Crystal record: LaIr2SnSb (P4/nmm)

The starting structure is a guess, made by putting other elements into another crystal's structure, and relaxing or resizing it with learned potentials.

r2SCAN: meta-GGA DFT (our DFT code), gave the structure
HSE06: hybrid DFT (our DFT code), at the r2SCAN geometry
PBEsol: plane-wave DFT (our DFT code), relaxed for itself
HISS+SOC: hybrid DFT (our DFT code), at the r2SCAN geometry

Computing times, on virtual CPUs of a shared AMD EPYC server
Method | k-points | One run
r2SCAN (our DFT code) | 7×7×3 | 78 s on 1 CPU
r2SCAN (VASP) | 7×7×3 | not given
PBEsol (our DFT code) | 7×7×3 | 28 s on 1 CPU
TM (VASP) | 7×7×3 | not given
r2SCAN+SOC (our DFT code) | 7×7×3 | 64 s on 2 CPUs
HSE06 (our DFT code) | 7×7×3 | 2.4 min on 6 CPUs
HISS+SOC (our DFT code) | 7×7×3 | 3.3 min on 16 CPUs
One run is the wall time to compute the 10-atom cell from scratch, at fixed geometry with those k-points, plus any analysis of its bands, orbitals and charges, which differs between methods.

HSE06 tends to make a metal's bands too wide and its moments too large, so a GGA is often nearer to measurement. HISS+SOC tends to make a metal's bands too wide and its moments too large, so a GGA is often nearer to measurement. HISS is a doubly range-separated hybrid on PBE, with exact exchange only at middle range. The density of states is a broadened average over interpolated bands, and can be 20% or more from the value at the Fermi level itself.

The crystal is tetragonal (P4/nmm). Its primitive cell in extended XYZ format, in Å:
10
Lattice="4.4321 0 0 0 4.4321 0 0 0 11.0418" pbc="T T T"
Sn 0 0 5.521
Sn 2.216 2.216 5.521
Sb 2.216 0 9.572
Sb 0 2.216 1.47
La 2.216 0 2.777
La 0 2.216 8.265
Ir 0 0 0
Ir 2.216 2.216 0
Ir 2.216 0 7.016
Ir 0 2.216 4.026

Property | Method and value
Formation energy (eV/atom) | r2SCAN gives −0.734, PBEsol gives −0.638
Volume per atom (Å³) | r2SCAN gives 21.69, PBEsol gives 21.26
Bulk modulus (GPa) | PBEsol gives 145
Density of states at E_F (states/eV per atom) | r2SCAN gives 0.53, HSE06 gives 0.37, PBEsol gives 0.60, HISS+SOC gives 0.36
Shear modulus (GPa) | PBEsol gives 44
Debye temperature from elasticity (K) | PBEsol gives 233
Highest phonon at Γ (cm⁻¹) | PBEsol gives 239

It has no band gap in r2SCAN. It has none in HSE06 or HISS+SOC either. The machine-learned potential MACE-MPA-0 disagrees on the shear modulus, giving 27 GPa.

At 0 K, PBEsol finds no imaginary vibration at the zone centre.